Relaxed structures: I41/amd Sn(101) on P41212 Ti5Si4(100)

4 cells of Sn(101) on 1 of Ti5Si4(100), with [10-1] along [010]; the film is strained by +4.0% and +0.4% in the plane and −1.4% along its normal. The learned potential PET-MAD placed the film on the substrate, for up to three pairs of terminations. DFT then relaxed up to 6 Å on each side of the interface, with the rest of the substrate held and the rest of the film rigid, and the same atoms of each slab alone.

The interface (32 Si, 40 Sn and 40 Ti atoms), relaxed in r2SCAN+rVV10:
112
Lattice="6.6787 0 0 0 12.1437 0 0 0 38.4" pbc="T T F"
Si 1.2 0.915 6.609
Ti 0.158 7.503 6.602
Ti 5.506 0.009 6.797
Si 2.875 11.45 6.904
Ti 3.153 6.334 7.042
Si 0.714 5.097 7.062
Si 6.525 9.888 7.503
Si 4.474 3.959 7.56
Ti 2.234 9.028 7.734
Ti 3.341 1.641 7.849
Si 4.798 8.106 7.935
Ti 0.015 2.584 8.085
Si 1.28 6.835 8.698
Ti 4.354 10.577 8.797
Ti 2.366 4.501 8.937
Ti 0.996 11.732 9
Ti 5.618 5.69 9.066
Si 5.285 0.762 9.219
Si 1.983 2.081 9.863
Ti 3.325 7.621 9.9
Ti 0.035 8.732 9.975
Ti 4.497 3.036 10.094
Si 0.334 3.801 10.318
Si 2.432 10.032 10.279
Si 3.63 5.302 10.946
Si 5.715 11.185 10.867
Ti 3.363 0.383 11.23
Ti 1.143 6.076 11.158
Ti 6.644 1.46 11.264
Si 5.293 7.026 11.339
Si 2.01 8.341 11.955
Ti 2.307 3.425 12.24
Ti 5.683 4.59 12.23
Ti 4.372 9.497 12.275
Ti 0.996 10.662 12.285
Si 4.669 2.269 12.56
Si 1.374 0.938 13.209
Ti 3.322 6.461 13.29
Ti 0.027 7.554 13.253
Ti 5.535 0 13.401
Si 0.951 5.134 13.632
Si 3.037 11.377 13.587
Si 4.266 3.972 14.237
Si 6.378 9.873 14.243
Ti 2.198 9.097 14.428
Ti 3.37 1.546 14.628
Ti 6.645 2.664 14.58
Si 4.72 8.174 14.643
Si 1.332 6.823 15.311
Ti 1.049 11.765 15.537
Ti 2.284 4.477 15.646
Ti 5.646 5.676 15.623
Ti 4.363 10.6 15.554
Si 5.399 0.788 15.913
Si 1.89 2.062 16.561
Ti 3.329 7.657 16.602
Ti 0.016 8.712 16.594
Ti 4.44 3.014 16.776
Si 2.344 10.046 16.87
Si 0.23 3.8 16.993
Si 3.664 5.33 17.527
Si 5.895 11.169 17.49
Ti 3.423 0.264 17.608
Ti 1.101 6.083 17.88
Si 5.361 6.996 18.042
Ti 6.657 1.402 18.141
Si 1.954 8.421 18.569
Ti 4.251 9.601 18.57
Ti 2.223 3.547 18.727
Ti 5.551 4.45 19.014
Ti 1.223 10.823 18.979
Si 4.391 2.084 19.184
Sn 3.253 6.04 20.184
Sn 6.464 8.688 20.225
Sn 3.494 11.954 20.442
Sn 0.315 2.642 20.738
Sn 0.201 5.858 20.992
Sn 6.465 11.909 21.104
Sn 3.431 8.897 21.214
Sn 3.338 3.234 21.372
Sn 2.123 11.94 23.152
Sn 5.448 2.811 23.377
Sn 2.057 5.82 23.383
Sn 5.525 8.862 23.468
Sn 1.815 8.89 23.708
Sn 5.072 5.848 23.793
Sn 5.112 11.925 23.828
Sn 1.737 2.777 23.944
Sn 3.817 2.833 26.04
Sn 0.478 5.868 26.04
Sn 3.817 8.904 26.04
Sn 0.478 11.94 26.04
Sn 0.156 2.831 26.591
Sn 3.496 5.867 26.591
Sn 0.156 8.903 26.591
Sn 3.496 11.939 26.591
Sn 2.188 2.833 28.953
Sn 5.527 5.869 28.953
Sn 2.188 8.905 28.953
Sn 5.527 11.941 28.953
Sn 5.295 2.832 29.263
Sn 1.956 5.868 29.263
Sn 5.295 8.904 29.263
Sn 1.956 11.94 29.263
Sn 0.564 2.84 31.615
Sn 3.904 5.876 31.615
Sn 0.564 8.912 31.615
Sn 3.904 11.948 31.615
Sn 3.574 2.841 31.816
Sn 0.234 5.877 31.816
Sn 3.574 8.913 31.816
Sn 0.234 11.949 31.816

The slab of P41212 Ti5Si4(100) alone (32 Si and 40 Ti atoms), relaxed in r2SCAN+rVV10:
72
Lattice="6.6787 0 0 0 12.1437 0 0 0 25.92" pbc="T T F"
Si 1.2 0.915 6.658
Ti 0.158 7.503 6.652
Ti 5.506 0.009 6.846
Si 2.875 11.45 6.954
Si 0.714 5.097 7.111
Ti 3.153 6.334 7.092
Si 4.474 3.959 7.609
Si 6.525 9.888 7.552
Ti 2.234 9.028 7.784
Ti 3.341 1.641 7.899
Si 4.798 8.106 7.984
Ti 0.015 2.584 8.135
Si 1.28 6.835 8.747
Ti 4.354 10.577 8.847
Ti 2.366 4.501 8.986
Ti 0.996 11.732 9.049
Ti 5.618 5.69 9.115
Si 5.285 0.762 9.268
Si 1.983 2.081 9.912
Ti 3.325 7.621 9.949
Ti 0.035 8.732 10.025
Ti 4.497 3.036 10.143
Si 2.432 10.032 10.329
Si 0.334 3.801 10.367
Si 5.715 11.185 10.917
Si 3.63 5.302 10.995
Ti 1.143 6.076 11.207
Ti 3.363 0.383 11.279
Ti 6.644 1.46 11.314
Si 5.293 7.026 11.388
Si 2.01 8.341 12.004
Ti 2.307 3.425 12.29
Ti 5.683 4.59 12.28
Ti 4.372 9.497 12.324
Ti 0.996 10.662 12.334
Si 4.669 2.269 12.61
Si 1.374 0.938 13.258
Ti 3.322 6.461 13.34
Ti 0.027 7.554 13.303
Ti 5.535 0 13.45
Si 3.037 11.377 13.637
Si 0.951 5.134 13.681
Si 4.275 3.987 14.278
Si 6.37 9.866 14.296
Ti 2.193 9.107 14.481
Ti 6.64 2.671 14.611
Ti 3.365 1.555 14.652
Si 4.702 8.158 14.726
Si 1.333 6.842 15.366
Ti 4.371 10.599 15.617
Ti 1.027 11.776 15.575
Ti 2.333 4.518 15.713
Ti 5.635 5.695 15.691
Si 5.374 0.796 15.936
Si 1.886 2.045 16.563
Ti 3.301 7.685 16.736
Ti 6.668 8.735 16.66
Ti 4.459 3.044 16.782
Si 2.338 10.093 16.918
Si 0.269 3.837 16.995
Si 5.893 11.185 17.57
Ti 3.456 0.316 17.734
Si 3.638 5.348 17.761
Ti 1.105 6.115 17.899
Ti 6.546 1.523 18.091
Si 5.381 6.978 18.175
Ti 4.237 9.569 18.548
Ti 2.237 3.405 18.684
Si 1.827 8.589 18.695
Ti 1.262 11.044 18.92
Ti 5.623 4.371 18.99
Si 4.387 2.174 19.338

The strained slab of I41/amd Sn(101) alone (40 Sn atoms), relaxed in r2SCAN+rVV10:
40
Lattice="6.6787 0 0 0 12.1437 0 0 0 24" pbc="T T F"
Sn 0.448 2.775 6.568
Sn 3.787 5.811 6.568
Sn 0.448 8.847 6.568
Sn 3.787 11.882 6.568
Sn 3.423 2.775 6.699
Sn 0.084 5.811 6.699
Sn 3.423 8.847 6.699
Sn 0.084 11.883 6.699
Sn 5.345 2.773 9.069
Sn 2.005 5.809 9.069
Sn 5.345 8.845 9.069
Sn 2.006 11.881 9.069
Sn 1.793 2.773 9.401
Sn 5.133 5.809 9.401
Sn 1.793 8.845 9.401
Sn 5.133 11.881 9.401
Sn 3.804 2.77 11.722
Sn 0.465 5.806 11.722
Sn 3.804 8.842 11.722
Sn 0.465 11.878 11.722
Sn 0.143 2.769 12.273
Sn 3.483 5.805 12.273
Sn 0.143 8.841 12.273
Sn 3.483 11.877 12.273
Sn 2.175 2.771 14.635
Sn 5.515 5.806 14.635
Sn 2.175 8.842 14.635
Sn 5.515 11.878 14.635
Sn 5.282 2.77 14.945
Sn 1.943 5.806 14.945
Sn 5.282 8.842 14.945
Sn 1.943 11.878 14.945
Sn 0.551 2.778 17.297
Sn 3.891 5.814 17.297
Sn 0.551 8.85 17.297
Sn 3.891 11.886 17.297
Sn 3.561 2.779 17.498
Sn 0.221 5.815 17.498
Sn 3.561 8.851 17.498
Sn 0.221 11.887 17.498

The interface (32 Si, 40 Sn and 40 Ti atoms), relaxed in r2SCAN+rVV10:
112
Lattice="6.6787 0 0 0 12.1437 0 0 0 40.32" pbc="T T F"
Si 2.268 8.298 7.096
Ti 0.978 10.467 7.415
Ti 4.398 9.546 7.727
Si 1.228 0.859 8.272
Ti 0.143 7.575 8.291
Ti 5.533 12.141 8.518
Si 3.006 11.464 8.646
Ti 3.13 6.457 8.675
Si 0.703 5.126 8.827
Si 4.498 3.959 9.319
Si 6.402 9.874 9.414
Ti 3.345 1.679 9.63
Ti 2.21 9.108 9.618
Ti 0.057 2.58 9.846
Si 4.769 8.101 9.793
Si 1.281 6.831 10.443
Ti 2.377 4.502 10.671
Ti 4.329 10.581 10.666
Ti 1.023 11.731 10.723
Ti 5.619 5.692 10.83
Si 5.304 0.773 10.991
Si 1.991 2.087 11.645
Ti 3.302 7.623 11.716
Ti 0.037 8.726 11.79
Ti 4.506 3.037 11.87
Si 0.339 3.805 12.089
Si 2.413 10.052 12.106
Si 3.627 5.296 12.721
Si 5.723 11.211 12.678
Ti 1.143 6.072 12.912
Ti 3.357 0.39 13.023
Ti 6.652 1.482 13.06
Si 5.304 7.01 13.104
Si 2.01 8.341 13.753
Ti 2.307 3.425 14.038
Ti 5.683 4.59 14.028
Ti 4.372 9.497 14.073
Ti 0.996 10.662 14.083
Si 4.669 2.269 14.358
Si 1.374 0.938 15.006
Ti 3.301 6.448 15.1
Ti 0.019 7.54 15.075
Ti 5.544 0.004 15.195
Si 0.947 5.132 15.426
Si 3.051 11.364 15.392
Si 4.264 3.97 16.009
Si 6.338 9.863 16.021
Ti 2.184 9.098 16.258
Ti 3.38 1.551 16.411
Ti 6.658 2.664 16.356
Si 4.675 8.152 16.472
Si 1.346 6.816 17.13
Ti 1.072 11.797 17.239
Ti 2.3 4.466 17.405
Ti 5.656 5.649 17.358
Ti 4.333 10.584 17.42
Si 5.407 0.763 17.7
Si 1.912 2.054 18.333
Ti 6.643 8.672 18.299
Ti 4.487 3.008 18.53
Ti 3.26 7.725 18.498
Si 2.185 10.122 18.744
Si 0.278 3.798 18.759
Si 6.141 11.171 19.207
Si 3.672 5.334 19.274
Ti 3.484 0.343 19.445
Ti 1.162 6.099 19.688
Si 5.447 6.863 19.706
Ti 0 1.393 19.903
Sn 4.429 9.472 20.415
Ti 2.307 3.555 20.484
Ti 5.609 4.47 20.745
Si 4.445 2.155 20.955
Sn 1.273 8.747 20.976
Sn 1.674 11.733 21.642
Sn 3.471 6.443 21.785
Sn 5.179 11.848 22.019
Sn 0.478 2.574 22.424
Sn 0.583 5.64 22.588
Sn 3.497 3.487 23.08
Sn 2.231 11.627 24.598
Sn 5.64 2.501 24.909
Sn 5.722 8.651 24.926
Sn 2.367 5.771 24.96
Sn 5.382 5.62 25.247
Sn 5.163 11.636 25.16
Sn 1.984 8.729 25.282
Sn 1.975 2.381 25.448
Sn 4.065 2.596 27.503
Sn 0.726 5.632 27.503
Sn 4.065 8.668 27.503
Sn 0.726 11.704 27.503
Sn 0.404 2.595 28.054
Sn 3.744 5.631 28.054
Sn 0.404 8.667 28.054
Sn 3.744 11.703 28.054
Sn 2.436 2.597 30.416
Sn 5.776 5.633 30.416
Sn 2.436 8.669 30.416
Sn 5.776 11.705 30.416
Sn 5.543 2.596 30.726
Sn 2.204 5.632 30.726
Sn 5.543 8.668 30.726
Sn 2.204 11.704 30.726
Sn 0.812 2.604 33.078
Sn 4.152 5.64 33.078
Sn 0.812 8.676 33.078
Sn 4.152 11.712 33.078
Sn 3.822 2.605 33.279
Sn 0.482 5.641 33.279
Sn 3.822 8.677 33.279
Sn 0.482 11.713 33.279

The slab of P41212 Ti5Si4(100) alone (32 Si and 40 Ti atoms), relaxed in r2SCAN+rVV10:
72
Lattice="6.6787 0 0 0 12.1437 0 0 0 28" pbc="T T F"
Si 2.268 8.298 7.044
Ti 0.978 10.467 7.364
Ti 4.398 9.546 7.676
Si 1.228 0.859 8.221
Ti 0.143 7.575 8.24
Ti 5.533 12.141 8.466
Ti 3.13 6.457 8.624
Si 3.006 11.464 8.595
Si 0.703 5.126 8.776
Si 4.498 3.959 9.268
Si 6.402 9.874 9.363
Ti 3.345 1.679 9.579
Ti 2.21 9.108 9.567
Si 4.769 8.101 9.742
Ti 0.057 2.58 9.794
Si 1.281 6.831 10.391
Ti 2.377 4.502 10.62
Ti 4.329 10.581 10.615
Ti 1.023 11.731 10.671
Ti 5.619 5.692 10.778
Si 5.304 0.773 10.94
Si 1.991 2.087 11.593
Ti 3.302 7.623 11.664
Ti 0.037 8.726 11.739
Ti 4.506 3.037 11.819
Si 0.339 3.805 12.037
Si 2.413 10.052 12.055
Si 5.723 11.211 12.627
Si 3.627 5.296 12.67
Ti 1.143 6.072 12.861
Ti 3.357 0.39 12.971
Ti 6.652 1.482 13.008
Si 5.304 7.01 13.053
Si 2.01 8.341 13.701
Ti 2.307 3.425 13.987
Ti 5.683 4.59 13.977
Ti 4.372 9.497 14.021
Ti 0.996 10.662 14.031
Si 4.669 2.269 14.307
Si 1.374 0.938 14.955
Ti 3.308 6.456 15.049
Ti 0.025 7.536 15.032
Ti 5.537 0.002 15.13
Si 3.045 11.367 15.343
Si 0.958 5.129 15.386
Si 4.27 3.979 15.958
Si 6.335 9.872 15.975
Ti 2.176 9.102 16.192
Ti 6.646 2.671 16.277
Ti 3.379 1.549 16.355
Si 4.681 8.151 16.429
Si 1.373 6.825 17.086
Ti 1.06 11.759 17.242
Ti 5.651 5.658 17.334
Ti 2.345 4.493 17.397
Ti 4.305 10.596 17.39
Si 5.418 0.771 17.609
Ti 6.61 8.65 18.234
Si 1.897 2.013 18.286
Ti 4.474 3.036 18.458
Ti 3.324 7.75 18.467
Si 0.278 3.823 18.658
Si 2.173 10.01 18.747
Si 5.968 11.238 19.247
Ti 3.587 0.395 19.395
Si 3.676 5.387 19.422
Ti 1.14 6.079 19.569
Ti 6.494 1.532 19.808
Si 5.456 6.925 19.767
Ti 2.25 3.485 20.346
Ti 5.681 4.385 20.654
Si 4.377 2.23 21.036

The interface (32 Si, 40 Sn and 40 Ti atoms), relaxed in r2SCAN+rVV10:
112
Lattice="6.6787 0 0 0 12.1437 0 0 0 40.32" pbc="T T F"
Si 2.257 8.239 7.452
Ti 1.026 10.453 7.744
Ti 5.402 4.956 7.795
Si 4.878 2.488 8.055
Ti 4.406 9.477 8.065
Ti 2.478 3.52 8.165
Si 1.298 0.906 8.546
Ti 0.103 7.576 8.652
Ti 5.566 0.028 8.836
Ti 3.235 6.403 9.027
Si 3.031 11.422 8.997
Si 0.788 5.107 9.148
Si 6.41 9.899 9.741
Si 4.347 4.016 9.817
Ti 3.373 1.607 10.023
Ti 2.215 9.111 9.968
Ti 0.018 2.635 10.09
Si 4.786 8.125 10.181
Si 1.301 6.857 10.792
Ti 4.339 10.59 11.026
Ti 1.05 11.768 11.038
Ti 2.309 4.519 11.115
Ti 5.646 5.693 11.177
Si 5.34 0.772 11.354
Si 1.981 2.09 12.017
Ti 3.308 7.629 12.079
Ti 0.037 8.735 12.134
Ti 4.495 3.03 12.251
Si 0.307 3.797 12.438
Si 2.407 10.062 12.455
Si 5.728 11.206 13.04
Si 3.642 5.305 13.084
Ti 1.143 6.072 13.271
Ti 3.357 0.39 13.382
Ti 6.652 1.482 13.418
Si 5.304 7.01 13.463
Si 2.01 8.341 14.112
Ti 2.307 3.425 14.397
Ti 5.683 4.59 14.387
Ti 4.372 9.497 14.431
Ti 0.996 10.662 14.441
Si 4.669 2.269 14.717
Si 1.406 0.958 15.318
Ti 0.036 7.515 15.444
Ti 5.543 0.009 15.543
Ti 3.319 6.44 15.469
Si 3.039 11.374 15.709
Si 0.961 5.108 15.809
Si 6.338 9.857 16.341
Si 4.253 3.96 16.399
Ti 2.185 9.098 16.599
Ti 6.647 2.633 16.699
Ti 3.395 1.535 16.766
Si 4.688 8.155 16.841
Si 1.42 6.791 17.471
Ti 1.048 11.775 17.572
Ti 5.669 5.671 17.705
Ti 4.302 10.604 17.685
Ti 2.304 4.436 17.864
Si 5.385 0.755 18.069
Si 1.847 1.958 18.597
Ti 0.06 8.656 18.551
Ti 3.295 7.765 18.911
Ti 4.446 2.962 19.071
Si 0.182 3.723 19.13
Si 2.268 10.158 19.109
Si 6.021 11.017 19.462
Ti 3.468 0.326 19.793
Si 3.702 5.383 19.764
Ti 1.157 5.997 19.952
Si 5.484 7.078 20.08
Ti 6.671 1.228 20.227
Sn 2.085 2.846 21.213
Sn 1.498 8.573 21.243
Sn 5.679 4.764 21.506
Sn 1.714 11.5 21.898
Sn 5.238 11.211 21.987
Sn 4.426 8.409 22.146
Sn 4.761 2.002 22.166
Sn 1.988 5.6 22.527
Sn 0.09 8.197 24.343
Sn 0.303 2.074 24.467
Sn 3.186 11.242 24.491
Sn 0.026 5.125 24.742
Sn 3.773 5.111 24.705
Sn 3.264 2.115 24.787
Sn 3.106 8.197 24.92
Sn 6.367 11.213 24.921
Sn 5.198 2.125 27.131
Sn 1.858 5.161 27.131
Sn 5.198 8.197 27.131
Sn 1.858 11.233 27.131
Sn 1.537 2.124 27.682
Sn 4.877 5.16 27.682
Sn 1.537 8.196 27.682
Sn 4.877 11.232 27.682
Sn 3.569 2.125 30.044
Sn 0.23 5.161 30.044
Sn 3.569 8.197 30.044
Sn 0.23 11.233 30.044
Sn 6.676 2.125 30.354
Sn 3.337 5.161 30.354
Sn 6.676 8.197 30.354
Sn 3.337 11.233 30.354
Sn 1.945 2.133 32.707
Sn 5.285 5.169 32.707
Sn 1.945 8.205 32.707
Sn 5.285 11.241 32.707
Sn 4.954 2.134 32.907
Sn 1.615 5.17 32.907
Sn 4.954 8.206 32.907
Sn 1.615 11.242 32.907

The slab of P41212 Ti5Si4(100) alone (32 Si and 40 Ti atoms), relaxed in r2SCAN+rVV10:
72
Lattice="6.6787 0 0 0 12.1437 0 0 0 25.92" pbc="T T F"
Si 2.257 8.239 6.653
Ti 1.026 10.453 6.945
Ti 5.402 4.956 6.997
Si 4.878 2.488 7.256
Ti 4.406 9.477 7.267
Ti 2.478 3.52 7.367
Si 1.298 0.906 7.748
Ti 0.103 7.576 7.854
Ti 5.566 0.028 8.038
Ti 3.235 6.403 8.229
Si 3.031 11.422 8.199
Si 0.788 5.107 8.35
Si 6.41 9.899 8.943
Si 4.347 4.016 9.019
Ti 3.373 1.607 9.224
Ti 2.215 9.111 9.17
Ti 0.018 2.635 9.292
Si 4.786 8.125 9.382
Si 1.301 6.857 9.993
Ti 4.339 10.59 10.227
Ti 1.05 11.768 10.24
Ti 2.309 4.519 10.317
Ti 5.646 5.693 10.378
Si 5.34 0.772 10.555
Si 1.981 2.09 11.219
Ti 3.308 7.629 11.281
Ti 0.037 8.735 11.336
Ti 4.495 3.03 11.453
Si 0.307 3.797 11.64
Si 2.407 10.062 11.656
Si 5.728 11.206 12.242
Si 3.642 5.305 12.286
Ti 1.143 6.072 12.473
Ti 3.357 0.39 12.583
Ti 6.652 1.482 12.62
Si 5.304 7.01 12.665
Si 2.01 8.341 13.313
Ti 2.307 3.425 13.599
Ti 5.683 4.59 13.589
Ti 4.372 9.497 13.633
Ti 0.996 10.662 13.643
Si 4.669 2.269 13.919
Si 1.399 0.963 14.53
Ti 0.033 7.528 14.639
Ti 5.547 0.006 14.728
Ti 3.315 6.452 14.667
Si 3.046 11.38 14.922
Si 0.969 5.117 15.011
Si 4.252 3.961 15.592
Si 6.337 9.871 15.56
Ti 2.176 9.112 15.791
Ti 6.674 2.658 15.919
Ti 3.359 1.548 15.997
Si 4.691 8.152 16.037
Si 1.388 6.825 16.682
Ti 1.051 11.776 16.809
Ti 5.689 5.655 16.885
Ti 4.312 10.605 16.934
Ti 2.343 4.51 17.09
Si 5.408 0.77 17.19
Ti 6.667 8.679 17.811
Si 1.889 2.033 17.965
Ti 4.477 2.981 18.144
Ti 3.304 7.76 18.076
Si 2.189 10.053 18.334
Si 0.2 3.79 18.398
Ti 3.513 0.246 18.828
Si 5.954 11.167 18.826
Si 3.811 5.419 18.994
Ti 1.157 6.022 19.098
Ti 6.537 1.411 19.296
Si 5.475 7.01 19.255
